Relaxed structures from a DFT study of these cases:
- MoO2Cl2 adsorbed on a full inhibitor layer of trimethoxy(propyl)silane (bound by Si(nPr)(OMe)3 + H* → SiC5H13O2* + CH4O; 1.6 per nm²) on amorphous Ta2O5 with 4.7 OH per nm²
- the reaction O-H* + MoO2Cl2 → O-MoO2Cl* + HCl at a full inhibitor layer of trimethoxy(propyl)silane (bound by Si(nPr)(OMe)3 + H* → SiC5H13O2* + CH4O; 1.6 per nm²) on amorphous Ta2O5 with 4.7 OH per nm²
- the reaction O-H* + MoO2Cl2 → O-MoOCl2(OH)* at a full inhibitor layer of trimethoxy(propyl)silane (bound by Si(nPr)(OMe)3 + H* → SiC5H13O2* + CH4O; 1.6 per nm²) on amorphous Ta2O5 with 4.7 OH per nm²
- the reaction O-[C5H13O2Si]* + MoO2Cl2 → O-MoOCl2(O[C5H13O2Si])* at a full inhibitor layer of trimethoxy(propyl)silane (bound by Si(nPr)(OMe)3 + H* → SiC5H13O2* + CH4O; 1.6 per nm²) on amorphous Ta2O5 with 4.7 OH per nm²
- MoO2Cl2 adsorbed on a full inhibitor layer of trimethoxy(propyl)silane (bound by Si(nPr)(OMe)3 + H* → SiC5H13O2* + CH4O; 1.6 per nm²), less one molecule per cell, on amorphous Ta2O5 with 4.7 OH per nm²
- the reaction O-H* + MoO2Cl2 → O-MoO2Cl* + HCl at a full inhibitor layer of trimethoxy(propyl)silane (bound by Si(nPr)(OMe)3 + H* → SiC5H13O2* + CH4O; 1.6 per nm²), less one molecule per cell, on amorphous Ta2O5 with 4.7 OH per nm²
- the reaction O-[C5H13O2Si]* + MoO2Cl2 → O-MoO2Cl* + [C5H13O2Si]Cl at a full inhibitor layer of trimethoxy(propyl)silane (bound by Si(nPr)(OMe)3 + H* → SiC5H13O2* + CH4O; 1.6 per nm²), less one molecule per cell, on amorphous Ta2O5 with 4.7 OH per nm²

They can include metastable forms and reference structures, such as a clean host or a free molecule. Learned potentials proposed many of the starting structures, and made any amorphous part.

A slab (C10H36O70Si2Ta24), relaxed in r2SCAN+rVV10 with the first 49 atoms held:
142
Lattice="11.1278 0 0 -0.443 11.4116 0 0 0 30" pbc="T T F"
H 3.724 9.519 6
H 2.882 7.387 6.176
O 2.842 9.295 6.318
O 2.924 6.495 6.567
H 0.595 9.244 6.573
H 1.854 0.684 7.546
O 0.745 9.534 7.479
H 6.773 5.905 7.679
O 9.882 7.999 7.74
O 7.698 6.181 7.752
O 4.599 10.291 7.785
O 2.536 0.328 8.125
O 4.84 5.154 8.054
Ta 2.679 9.712 8.248
Ta 3.183 6.081 8.387
O 7.596 0.341 8.471
O 9.711 10.951 8.577
H 5.228 4.593 8.747
O 1.61 5.16 8.701
O 10.525 2.332 8.774
O 10.202 5.142 8.752
Ta 9.133 6.652 8.841
O 3.209 7.957 8.753
Ta 5.841 0.005 9.033
O 1.934 2.64 8.963
Ta 10.502 9.309 9.037
O 4.866 1.625 9.154
Ta 9.224 1.087 9.33
Ta 0.371 3.85 9.551
O 7.918 2.576 9.663
O 1.227 9.525 9.707
Ta 3.028 1.444 9.814
O 8.508 8.423 9.819
O 3.427 10.754 9.916
O -0.254 7.551 10.129
O 3.652 5.793 10.381
O 8.093 5.995 10.474
O 5.946 4.169 10.618
O 5.814 10.594 10.649
Ta 7.89 4.029 10.814
O 9.86 3.814 10.904
O 9.649 0.663 11.041
O 5.704 8.032 10.97
O 10.435 9.963 11.014
O 1.763 1.004 11.234
O 3.557 2.826 11.165
O 1.224 3.877 11.188
Ta 7.494 7.897 11.373
O 2.809 8.551 11.393
Ta 4.322 4.608 11.557
Ta 0.804 8.419 11.56
Ta 4.372 9.516 11.599
Ta -0.208 11.401 12.218
O 1.267 6.787 12.481
O 7.694 9.406 12.47
O 3.785 11.198 12.516
O -0.045 2.022 12.557
O 8.006 3.519 12.586
Ta 1.947 2.712 12.709
O 10.215 8.092 12.71
O 1.002 9.98 12.716
O 5.384 5.46 12.914
Ta 10.043 3.604 12.951
O 2.915 4.614 12.964
O 9.962 5.442 12.985
O 7.69 6.829 13.004
O 4.814 8.991 13.35
O 3.566 2.296 13.68
O 9.711 11.091 13.691
O 1.637 0.865 13.75
O 0.768 3.921 13.796
Ta 3.491 0.385 14.082
Ta 1.729 5.812 14.084
Ta 9.64 7.031 14.091
O 7.205 0.002 14.202
Ta 8.179 10.184 14.163
Ta 6.496 5.926 14.347
O 3.006 7.148 14.477
O 9.421 3.171 14.741
O 0.131 6.646 14.945
O 8.661 8.502 14.971
O 2.907 10.069 15.002
O 8.367 5.697 15.143
Ta 4.055 8.567 15.136
O 5.637 7.21 15.267
O 6.333 4.35 15.408
O 4.833 0.809 15.454
H 0.528 2.355 15.781
O 2.157 4.991 15.811
Ta 8.126 3.798 15.92
O 5.599 9.728 15.943
Ta 6.566 0.396 16.053
H 2.171 1.967 16.213
O 8.051 10.83 16.154
O 7.388 2.088 16.276
H 10.89 0.066 16.406
C 1.231 2.374 16.618
H 6.02 9.213 16.659
H 0.956 11.007 16.826
H 8.371 10.324 16.905
H 4.487 3.973 17.042
O 3.652 8.166 17.003
Si 1.648 4.116 17.072
C 0.485 0.044 17.223
H 7.535 7.057 17.39
O 8.855 4.236 17.576
H 1.107 6.752 17.591
C 0.732 1.458 17.737
H 9.834 4.393 17.708
O 0.302 4.826 17.738
H 2.984 10.848 17.79
O 6.344 0.137 17.905
H 6.116 6.104 17.857
H 4.079 2.514 17.972
C 4.089 3.609 17.994
H 10.501 6.648 17.95
H -0.34 10.798 18.009
C 6.759 6.941 18.147
H 10.931 1.861 18.155
C 0.348 6.201 18.15
O 6.027 8.165 18.24
O 2.785 4.126 18.252
Si 4.389 8.249 18.445
H 5.472 10.847 18.438
H 1.453 1.446 18.562
H 4.748 3.928 18.804
C 3.077 10.561 18.84
O 4.261 9.786 19.041
H 3.571 6.055 19.143
H 7.226 6.716 19.108
H 2.184 10.004 19.136
H 0.565 6.25 19.219
H 3.601 0.045 19.455
C 3.702 7.024 19.635
H 2.678 7.36 19.853
H 5.485 6.508 20.744
C 4.471 6.863 20.951
H 3.67 4.909 21.428
H 4.586 7.837 21.438
C 3.78 5.889 21.897
H 2.778 6.243 22.152
H 4.338 5.762 22.826

A slab (C10Cl2H36MoO72Si2Ta24), relaxed in r2SCAN+rVV10 with the first 49 atoms held:
147
Lattice="11.1278 0 0 -0.443 11.4116 0 0 0 30" pbc="T T F"
H 3.724 9.519 6
H 2.882 7.387 6.176
O 2.842 9.295 6.318
O 2.924 6.495 6.567
H 0.595 9.244 6.573
H 1.854 0.684 7.546
O 0.745 9.534 7.479
H 6.773 5.905 7.679
O 9.882 7.999 7.74
O 7.698 6.181 7.752
O 4.599 10.291 7.785
O 2.536 0.328 8.125
O 4.84 5.154 8.054
Ta 2.679 9.712 8.248
Ta 3.183 6.081 8.387
O 7.596 0.341 8.471
O 9.711 10.951 8.577
H 5.228 4.593 8.747
O 1.61 5.16 8.701
O 10.525 2.332 8.774
O 10.202 5.142 8.752
Ta 9.133 6.652 8.841
O 3.209 7.957 8.753
Ta 5.841 0.005 9.033
O 1.934 2.64 8.963
Ta 10.502 9.309 9.037
O 4.866 1.625 9.154
Ta 9.224 1.087 9.33
Ta 0.371 3.85 9.551
O 7.918 2.576 9.663
O 1.227 9.525 9.707
Ta 3.028 1.444 9.814
O 8.508 8.423 9.819
O 3.427 10.754 9.916
O -0.254 7.551 10.129
O 3.652 5.793 10.381
O 8.093 5.995 10.474
O 5.946 4.169 10.618
O 5.814 10.594 10.649
Ta 7.89 4.029 10.814
O 9.86 3.814 10.904
O 9.649 0.663 11.041
O 5.704 8.032 10.97
O 10.435 9.963 11.014
O 1.763 1.004 11.234
O 3.557 2.826 11.165
O 1.224 3.877 11.188
Ta 7.494 7.897 11.373
O 2.809 8.551 11.393
Ta 4.325 4.613 11.561
Ta 0.804 8.413 11.561
Ta 4.372 9.514 11.606
Ta -0.21 11.401 12.211
O -0.054 2.022 12.547
O 1.267 6.787 12.485
O 7.7 9.406 12.468
O 3.769 11.184 12.526
O 8.001 3.511 12.584
Ta 1.944 2.708 12.701
O 10.21 8.091 12.705
O 1 9.978 12.715
O 5.375 5.483 12.917
Ta 10.038 3.598 12.953
O 2.917 4.603 12.969
O 9.957 5.439 12.975
O 7.687 6.83 13.002
O 4.816 8.988 13.366
O 1.607 0.856 13.743
O 3.549 2.27 13.674
O 9.705 11.092 13.682
O 0.762 3.92 13.786
Ta 3.445 0.356 14.085
Ta 1.731 5.799 14.088
Ta 9.644 7.017 14.079
Ta 8.195 10.165 14.17
O 6.675 11.334 14.16
Ta 6.486 5.953 14.357
O 3.033 7.113 14.463
O 9.409 3.177 14.739
O 0.132 6.649 14.938
O 8.664 8.499 14.958
O 2.882 10.032 14.98
O 8.357 5.694 15.136
Ta 4.05 8.546 15.143
O 5.666 7.256 15.293
O 6.297 4.388 15.419
O 4.782 0.804 15.461
H 0.502 2.348 15.666
O 2.11 4.987 15.824
Ta 8.089 3.798 15.902
Ta 6.54 0.375 15.95
H 2.138 1.995 16.146
O 5.475 9.777 16.064
O 8.036 10.877 16.089
H -0.234 11.284 16.078
O 7.311 2.088 16.166
C 1.168 2.355 16.529
H 8.387 10.57 16.949
H 1.31 11.034 16.89
O 3.575 8.077 16.985
H 5.666 9.438 16.965
C 0.273 11.352 17.044
Si 1.566 4.078 17.052
H 4.389 3.538 17.156
C 0.658 1.367 17.579
O 8.791 4.175 17.576
H 1.016 6.721 17.563
H 9.77 4.329 17.72
O 0.213 4.798 17.696
H 7.336 8.053 17.682
H -0.196 10.643 17.727
H 10.393 6.622 17.822
O 6.534 0.152 17.904
H 10.754 1.618 17.85
H 3.687 2.211 18.114
C 3.882 3.288 18.094
C 0.226 6.178 18.088
O 2.673 4.026 18.252
H 6.283 6.769 18.308
H 1.24 1.448 18.504
C 6.674 7.771 18.5
Si 4.023 8.179 18.531
O 5.596 8.739 18.58
H 1.276 8.978 18.633
H 4.541 3.527 18.931
Cl 8.538 10.444 19.044
H 4.338 5.818 19.063
H 0.371 6.247 19.168
O 3.212 9.436 19.245
H 7.222 7.787 19.44
H 2.763 6.353 19.503
C 3.815 6.655 19.533
C 1.805 9.35 19.511
H 1.445 10.351 19.738
Mo 6.373 11.342 19.714
H 3.99 10.622 19.837
O 4.586 11.388 20.117
O 7.334 1.402 20.285
H 1.623 8.693 20.365
C 4.274 6.826 20.989
H 5.334 7.096 21.016
H 4.593 4.722 21.395
H 3.749 7.671 21.447
Cl 6.691 9.861 21.493
H 2.984 5.297 21.823
C 4.043 5.567 21.813
H 4.369 5.701 22.845

A slab (C10Cl2H36MoO72Si2Ta24), relaxed in r2SCAN+rVV10 with the first 49 atoms held:
147
Lattice="11.1278 0 0 -0.443 11.4116 0 0 0 30" pbc="T T F"
H 3.724 9.519 6
H 2.882 7.387 6.176
O 2.842 9.295 6.318
O 2.924 6.495 6.567
H 0.595 9.244 6.573
H 1.854 0.684 7.546
O 0.745 9.534 7.479
H 6.773 5.905 7.679
O 9.882 7.999 7.74
O 7.698 6.181 7.752
O 4.599 10.291 7.785
O 2.536 0.328 8.125
O 4.84 5.154 8.054
Ta 2.679 9.712 8.248
Ta 3.183 6.081 8.387
O 7.596 0.341 8.471
O 9.711 10.951 8.577
H 5.228 4.593 8.747
O 1.61 5.16 8.701
O 10.525 2.332 8.774
O 10.202 5.142 8.752
Ta 9.133 6.652 8.841
O 3.209 7.957 8.753
Ta 5.841 0.005 9.033
O 1.934 2.64 8.963
Ta 10.502 9.309 9.037
O 4.866 1.625 9.154
Ta 9.224 1.087 9.33
Ta 0.371 3.85 9.551
O 7.918 2.576 9.663
O 1.227 9.525 9.707
Ta 3.028 1.444 9.814
O 8.508 8.423 9.819
O 3.427 10.754 9.916
O -0.254 7.551 10.129
O 3.652 5.793 10.381
O 8.093 5.995 10.474
O 5.946 4.169 10.618
O 5.814 10.594 10.649
Ta 7.89 4.029 10.814
O 9.86 3.814 10.904
O 9.649 0.663 11.041
O 5.704 8.032 10.97
O 10.435 9.963 11.014
O 1.763 1.004 11.234
O 3.557 2.826 11.165
O 1.224 3.877 11.188
Ta 7.494 7.897 11.373
O 2.809 8.551 11.393
Ta 4.325 4.613 11.561
Ta 0.805 8.411 11.564
Ta 4.372 9.512 11.604
Ta -0.213 11.403 12.209
O -0.059 2.024 12.543
O 1.275 6.789 12.496
O 7.705 9.404 12.469
O 3.764 11.18 12.522
O 8.001 3.515 12.585
Ta 1.939 2.708 12.7
O 10.221 8.094 12.713
O 1.005 9.983 12.71
O 5.375 5.486 12.917
Ta 10.038 3.602 12.954
O 2.918 4.601 12.972
O 9.96 5.444 12.974
O 7.693 6.831 13.001
O 4.812 8.983 13.366
O 1.592 0.854 13.741
O 3.54 2.261 13.669
O 9.706 11.088 13.685
O 0.76 3.919 13.785
Ta 3.428 0.344 14.076
Ta 1.736 5.795 14.098
Ta 9.651 7.018 14.085
O 6.681 11.344 14.143
Ta 8.194 10.168 14.172
Ta 6.489 5.957 14.355
O 3.034 7.107 14.493
O 9.411 3.186 14.741
O 0.135 6.642 14.948
O 8.669 8.502 14.96
O 2.879 10.028 14.988
O 8.361 5.698 15.135
Ta 4.058 8.551 15.149
O 5.68 7.265 15.29
O 4.77 0.809 15.438
O 6.3 4.398 15.425
H 0.444 2.276 15.668
O 2.109 4.95 15.823
Ta 6.527 0.392 15.926
Ta 8.093 3.808 15.906
O 5.489 9.793 16.039
H 2.096 1.936 16.101
O 7.312 2.098 16.15
O 8.025 10.891 16.09
H -0.236 11.177 16.176
C 1.138 2.299 16.508
H 5.703 9.446 16.935
H 1.343 11.004 16.937
Si 1.562 4.016 17.032
O 3.64 8.086 17.003
H 8.397 10.647 16.958
H 4.405 3.504 17.127
C 0.305 11.3 17.119
C 0.671 1.333 17.6
O 8.794 4.179 17.582
H 1.01 6.676 17.561
H 7.519 8.214 17.551
H 9.775 4.32 17.727
O 0.232 4.747 17.71
H -0.118 10.607 17.85
O 6.469 0.202 17.881
H 10.77 1.574 17.887
H 3.682 2.113 17.975
C 3.883 3.188 18.037
O 2.673 3.921 18.227
C 0.334 6.093 18.192
H 10.469 6.546 18.154
H 6.693 6.857 18.341
C 6.943 7.915 18.429
H 1.273 1.455 18.508
Si 4.23 8.037 18.505
O 5.748 8.728 18.497
H 1.493 8.89 18.574
H 4.866 5.705 18.685
H 4.525 3.364 18.9
Cl 8.534 10.794 19.102
H 0.692 6.088 19.223
H 3.263 5.943 19.268
C 4.264 6.384 19.3
H 7.526 8.086 19.331
O 3.38 9.122 19.425
C 1.953 9.059 19.549
Mo 6.72 0.055 19.698
H 1.608 10.014 19.943
H 4.013 10.452 19.869
O 4.487 11.322 20.065
H 1.674 8.262 20.241
O 7.063 1.582 20.259
C 4.787 6.414 20.744
H 5.677 4.436 20.785
H 5.75 6.932 20.794
H 3.984 4.472 21.281
C 4.93 5.016 21.333
H 4.106 7.01 21.36
Cl 6.669 9.988 21.466
H 5.242 5.054 22.377

A slab (C10H36O70Si2Ta24), relaxed in r2SCAN+rVV10 with the first 49 atoms held:
142
Lattice="11.1278 0 0 -0.443 11.4116 0 0 0 30" pbc="T T F"
H 3.724 9.519 6
H 2.882 7.387 6.176
O 2.842 9.295 6.318
O 2.924 6.495 6.567
H 0.595 9.244 6.573
H 1.854 0.684 7.546
O 0.745 9.534 7.479
H 6.773 5.905 7.679
O 9.882 7.999 7.74
O 7.698 6.181 7.752
O 4.599 10.291 7.785
O 2.536 0.328 8.125
O 4.84 5.154 8.054
Ta 2.679 9.712 8.248
Ta 3.183 6.081 8.387
O 7.596 0.341 8.471
O 9.711 10.951 8.577
H 5.228 4.593 8.747
O 1.61 5.16 8.701
O 10.525 2.332 8.774
O 10.202 5.142 8.752
Ta 9.133 6.652 8.841
O 3.209 7.957 8.753
Ta 5.841 0.005 9.033
O 1.934 2.64 8.963
Ta 10.502 9.309 9.037
O 4.866 1.625 9.154
Ta 9.224 1.087 9.33
Ta 0.371 3.85 9.551
O 7.918 2.576 9.663
O 1.227 9.525 9.707
Ta 3.028 1.444 9.814
O 8.508 8.423 9.819
O 3.427 10.754 9.916
O -0.254 7.551 10.129
O 3.652 5.793 10.381
O 8.093 5.995 10.474
O 5.946 4.169 10.618
O 5.814 10.594 10.649
Ta 7.89 4.029 10.814
O 9.86 3.814 10.904
O 9.649 0.663 11.041
O 5.704 8.032 10.97
O 10.435 9.963 11.014
O 1.763 1.004 11.234
O 3.557 2.826 11.165
O 1.224 3.877 11.188
Ta 7.494 7.897 11.373
O 2.809 8.551 11.393
Ta 4.321 4.607 11.556
Ta 0.805 8.418 11.561
Ta 4.373 9.513 11.597
Ta -0.209 11.401 12.216
O 1.272 6.792 12.488
O 7.697 9.402 12.475
O 3.783 11.196 12.514
O -0.049 2.022 12.555
O 8.004 3.521 12.588
Ta 1.944 2.712 12.707
O 10.219 8.091 12.715
O 1.004 9.981 12.714
O 5.384 5.458 12.911
Ta 10.041 3.604 12.953
O 2.915 4.617 12.967
O 9.962 5.442 12.987
O 7.692 6.828 13.005
O 4.814 8.986 13.348
O 1.63 0.865 13.749
O 3.56 2.294 13.679
O 9.715 11.086 13.69
O 0.766 3.92 13.795
Ta 3.484 0.38 14.076
Ta 1.73 5.811 14.089
Ta 9.639 7.031 14.093
O 7.215 0.011 14.191
Ta 8.181 10.185 14.168
Ta 6.499 5.918 14.343
O 3.003 7.145 14.508
O 9.42 3.167 14.744
O 0.129 6.64 14.949
O 8.664 8.503 14.979
O 2.919 10.066 14.998
O 8.367 5.694 15.146
Ta 4.067 8.569 15.138
O 5.634 7.192 15.269
O 4.847 0.813 15.422
O 6.336 4.336 15.401
H 0.579 2.288 15.74
O 2.146 4.972 15.813
Ta 8.125 3.794 15.923
O 5.646 9.715 15.908
Ta 6.566 0.402 16.04
O 8.07 10.857 16.156
H 2.193 1.924 16.299
O 7.391 2.085 16.303
H -0.329 11.257 16.394
C 1.223 2.339 16.621
H 6.042 9.218 16.648
H 8.4 10.351 16.902
H 4.46 4.003 17.029
O 3.695 8.205 17.017
Si 1.626 4.088 17.061
H 1.225 11.025 17.193
H 7.54 7.097 17.336
C 0.206 11.397 17.337
O 8.843 4.24 17.583
H 1.06 6.737 17.558
C 0.655 1.457 17.737
H 9.825 4.386 17.71
O 0.283 4.801 17.733
H 6.164 6.097 17.833
O 6.252 0.115 17.879
H 10.762 1.783 17.968
H 4.101 2.528 17.956
C 4.078 3.623 17.981
H 10.475 6.611 18.002
C 6.798 6.942 18.121
H -0.267 10.772 18.101
O 2.759 4.099 18.248
C 0.336 6.174 18.151
O 6.042 8.145 18.282
H 5.226 10.858 18.299
Si 4.4 8.224 18.469
H 1.234 1.589 18.657
H 4.731 3.959 18.79
H 3.381 6.092 18.996
H 7.309 6.703 19.055
O 4.186 9.752 19.072
H 0.605 6.22 19.208
C 3.694 6.949 19.602
H 2.756 7.376 19.984
H 5.458 5.986 20.4
C 4.439 10.055 20.444
H 4.334 11.132 20.57
H 5.453 9.763 20.733
C 4.542 6.45 20.778
H 3.459 4.592 21.016
H 3.716 9.548 21.088
H 4.868 7.287 21.405
C 3.78 5.439 21.627
H 2.882 5.892 22.054
H 4.389 5.06 22.45

A slab (C10Cl2H36MoO72Si2Ta24), relaxed in r2SCAN+rVV10 with the first 49 atoms held:
147
Lattice="11.1278 0 0 -0.443 11.4116 0 0 0 30" pbc="T T F"
H 3.724 9.519 6
H 2.882 7.387 6.176
O 2.842 9.295 6.318
O 2.924 6.495 6.567
H 0.595 9.244 6.573
H 1.854 0.684 7.546
O 0.745 9.534 7.479
H 6.773 5.905 7.679
O 9.882 7.999 7.74
O 7.698 6.181 7.752
O 4.599 10.291 7.785
O 2.536 0.328 8.125
O 4.84 5.154 8.054
Ta 2.679 9.712 8.248
Ta 3.183 6.081 8.387
O 7.596 0.341 8.471
O 9.711 10.951 8.577
H 5.228 4.593 8.747
O 1.61 5.16 8.701
O 10.525 2.332 8.774
O 10.202 5.142 8.752
Ta 9.133 6.652 8.841
O 3.209 7.957 8.753
Ta 5.841 0.005 9.033
O 1.934 2.64 8.963
Ta 10.502 9.309 9.037
O 4.866 1.625 9.154
Ta 9.224 1.087 9.33
Ta 0.371 3.85 9.551
O 7.918 2.576 9.663
O 1.227 9.525 9.707
Ta 3.028 1.444 9.814
O 8.508 8.423 9.819
O 3.427 10.754 9.916
O -0.254 7.551 10.129
O 3.652 5.793 10.381
O 8.093 5.995 10.474
O 5.946 4.169 10.618
O 5.814 10.594 10.649
Ta 7.89 4.029 10.814
O 9.86 3.814 10.904
O 9.649 0.663 11.041
O 5.704 8.032 10.97
O 10.435 9.963 11.014
O 1.763 1.004 11.234
O 3.557 2.826 11.165
O 1.224 3.877 11.188
Ta 7.494 7.897 11.373
O 2.809 8.551 11.393
Ta 4.322 4.608 11.563
Ta 0.793 8.408 11.569
Ta 4.362 9.526 11.562
Ta -0.216 11.395 12.227
O -0.041 2.016 12.548
O 1.272 6.798 12.496
O 7.691 9.405 12.472
O 3.791 11.168 12.523
O 8.003 3.503 12.579
Ta 1.949 2.709 12.711
O 10.192 8.076 12.691
O 0.989 9.974 12.724
Ta 10.043 3.59 12.946
O 5.38 5.446 12.933
O 2.909 4.606 12.971
O 9.951 5.428 12.971
O 7.665 6.818 13.006
O 4.851 8.963 13.326
O 3.578 2.278 13.656
O 9.686 11.105 13.691
O 1.632 0.865 13.767
O 0.762 3.913 13.798
Ta 3.482 0.372 14.086
Ta 1.725 5.802 14.107
Ta 9.629 7.01 14.076
Ta 8.169 10.171 14.175
O 6.69 11.327 14.244
Ta 6.497 5.901 14.372
O 3.051 7.105 14.474
O 9.401 3.129 14.721
O 0.119 6.64 14.919
O 8.647 8.485 14.946
O 2.936 10.02 14.921
Ta 4.12 8.549 15.043
O 8.366 5.663 15.135
O 5.641 7.18 15.326
O 6.339 4.309 15.402
O 4.814 0.794 15.456
O 2.084 5.017 15.842
Ta 8.131 3.75 15.923
Ta 6.523 0.355 16.098
H 0.311 2.491 16.079
O 5.491 9.681 16.067
O 7.982 10.759 16.179
H 1.938 1.922 16.327
O 7.387 2.038 16.3
C 1.125 2.475 16.812
H 5.963 9.171 16.772
H 8.361 10.3 16.935
H 4.462 3.735 16.996
O 3.386 8.201 16.962
H 8.336 7.864 17.134
H -0.036 11.251 17.077
Si 1.655 4.205 17.175
H 10.064 0.797 17.258
O 8.937 4.21 17.534
Cl 0.544 8.476 17.642
H 9.891 4.478 17.676
C 10.989 0.5 17.756
O 2.544 10.787 17.792
O 0.365 4.936 17.929
O 6.227 0.144 17.951
H 3.871 2.41 18.032
C 4.063 3.487 17.984
C 0.68 1.738 18.084
C 7.932 7.766 18.14
O 6.634 8.384 18.154
O 2.873 4.23 18.268
Mo 2.677 9.192 18.269
H 7.861 6.702 18.384
H 5.345 10.862 18.468
H 1.559 1.471 18.678
H 0.076 2.404 18.712
H 4.805 3.74 18.741
H 10.291 11.34 18.652
H 8.591 8.26 18.858
H 4.356 6.269 19.086
O 4.414 9.299 19.111
C 0.432 5.466 19.26
H 1.348 6.037 19.407
H 10.708 6.131 19.4
Si 5.661 8.297 19.486
H 5.978 5.898 19.61
C 5.124 6.558 19.816
H 0.395 4.654 19.99
Cl 1.916 8.846 20.464
H 3.395 4.588 20.749
O 6.506 8.953 20.706
C 4.623 6.302 21.245
H 5.016 4.171 21.304
C 4.181 4.86 21.457
H 3.79 6.975 21.467
H 4.913 9.865 21.703
C 5.951 9.563 21.866
H 5.418 6.552 21.955
H 6.543 10.446 22.105
H 3.803 4.704 22.469
H 5.992 8.869 22.708

A slab (C10Cl2H36MoO72Si2Ta24), relaxed in r2SCAN+rVV10 with the first 49 atoms held:
147
Lattice="11.1278 0 0 -0.443 11.4116 0 0 0 30" pbc="T T F"
H 3.724 9.519 6
H 2.882 7.387 6.176
O 2.842 9.295 6.318
O 2.924 6.495 6.567
H 0.595 9.244 6.573
H 1.854 0.684 7.546
O 0.745 9.534 7.479
H 6.773 5.905 7.679
O 9.882 7.999 7.74
O 7.698 6.181 7.752
O 4.599 10.291 7.785
O 2.536 0.328 8.125
O 4.84 5.154 8.054
Ta 2.679 9.712 8.248
Ta 3.183 6.081 8.387
O 7.596 0.341 8.471
O 9.711 10.951 8.577
H 5.228 4.593 8.747
O 1.61 5.16 8.701
O 10.525 2.332 8.774
O 10.202 5.142 8.752
Ta 9.133 6.652 8.841
O 3.209 7.957 8.753
Ta 5.841 0.005 9.033
O 1.934 2.64 8.963
Ta 10.502 9.309 9.037
O 4.866 1.625 9.154
Ta 9.224 1.087 9.33
Ta 0.371 3.85 9.551
O 7.918 2.576 9.663
O 1.227 9.525 9.707
Ta 3.028 1.444 9.814
O 8.508 8.423 9.819
O 3.427 10.754 9.916
O -0.254 7.551 10.129
O 3.652 5.793 10.381
O 8.093 5.995 10.474
O 5.946 4.169 10.618
O 5.814 10.594 10.649
Ta 7.89 4.029 10.814
O 9.86 3.814 10.904
O 9.649 0.663 11.041
O 5.704 8.032 10.97
O 10.435 9.963 11.014
O 1.763 1.004 11.234
O 3.557 2.826 11.165
O 1.224 3.877 11.188
Ta 7.494 7.897 11.373
O 2.809 8.551 11.393
Ta 4.322 4.609 11.564
Ta 0.793 8.408 11.569
Ta 4.362 9.526 11.563
Ta -0.216 11.396 12.228
O -0.04 2.017 12.548
O 1.272 6.798 12.495
O 7.69 9.405 12.471
O 3.788 11.165 12.525
O 8.004 3.506 12.58
Ta 1.949 2.709 12.711
O 10.192 8.076 12.69
O 0.989 9.973 12.725
Ta 10.044 3.591 12.946
O 5.38 5.447 12.931
O 2.911 4.605 12.972
O 9.954 5.428 12.971
O 7.666 6.818 13.004
O 4.853 8.964 13.326
O 3.577 2.274 13.656
O 9.684 11.105 13.691
O 1.629 0.863 13.767
O 0.764 3.913 13.799
Ta 3.478 0.368 14.089
Ta 1.724 5.803 14.108
Ta 9.629 7.011 14.077
Ta 8.166 10.172 14.175
O 6.689 11.33 14.242
Ta 6.499 5.9 14.371
O 3.053 7.104 14.471
O 9.404 3.126 14.721
O 0.12 6.645 14.919
O 8.647 8.485 14.944
O 2.935 10.017 14.929
Ta 4.122 8.547 15.043
O 8.368 5.661 15.133
O 5.644 7.178 15.324
O 6.339 4.308 15.4
O 4.809 0.791 15.458
O 2.082 5.025 15.845
Ta 8.131 3.747 15.92
H 0.38 2.478 16.026
Ta 6.52 0.355 16.098
O 5.495 9.678 16.064
O 7.977 10.756 16.179
H 2.009 1.936 16.327
O 7.385 2.037 16.298
C 1.167 2.468 16.788
H 5.98 9.166 16.757
H 8.343 10.289 16.936
H 4.478 3.767 17.007
O 3.407 8.182 16.964
H 0.1 11.21 17.015
H 10.165 0.714 17.088
H 8.415 7.893 17.14
Si 1.664 4.203 17.176
O 8.937 4.206 17.531
C 11.061 0.445 17.651
H 9.895 4.468 17.668
Cl 0.576 8.425 17.706
O 2.554 10.749 17.85
O 6.227 0.14 17.949
O 0.361 4.914 17.928
C 0.689 1.707 18.031
H 3.885 2.425 18.019
C 4.073 3.503 17.988
C 7.988 7.757 18.132
O 6.693 8.381 18.141
O 2.877 4.237 18.272
H 7.907 6.686 18.332
Mo 2.716 9.149 18.299
H 5.355 10.853 18.467
H 10.318 11.278 18.53
H 0.03 2.347 18.63
H 1.545 1.466 18.667
H 4.807 3.749 18.755
H 8.633 8.22 18.883
H 4.367 6.279 19.12
O 4.471 9.282 19.103
C 0.404 5.399 19.278
H 10.684 6.068 19.42
H 6.014 5.874 19.523
H 1.322 5.955 19.464
Si 5.721 8.284 19.474
C 5.188 6.542 19.801
H 0.34 4.563 19.979
Cl 2.021 8.724 20.502
O 6.569 8.938 20.694
H 3.452 4.61 20.805
H 5.091 4.116 21.226
C 4.78 6.261 21.255
C 4.298 4.831 21.459
H 3.99 6.957 21.556
H 4.991 9.863 21.701
H 5.633 6.461 21.911
C 6.016 9.52 21.869
H 6.634 10.373 22.149
H 3.988 4.659 22.492
H 6.019 8.795 22.686
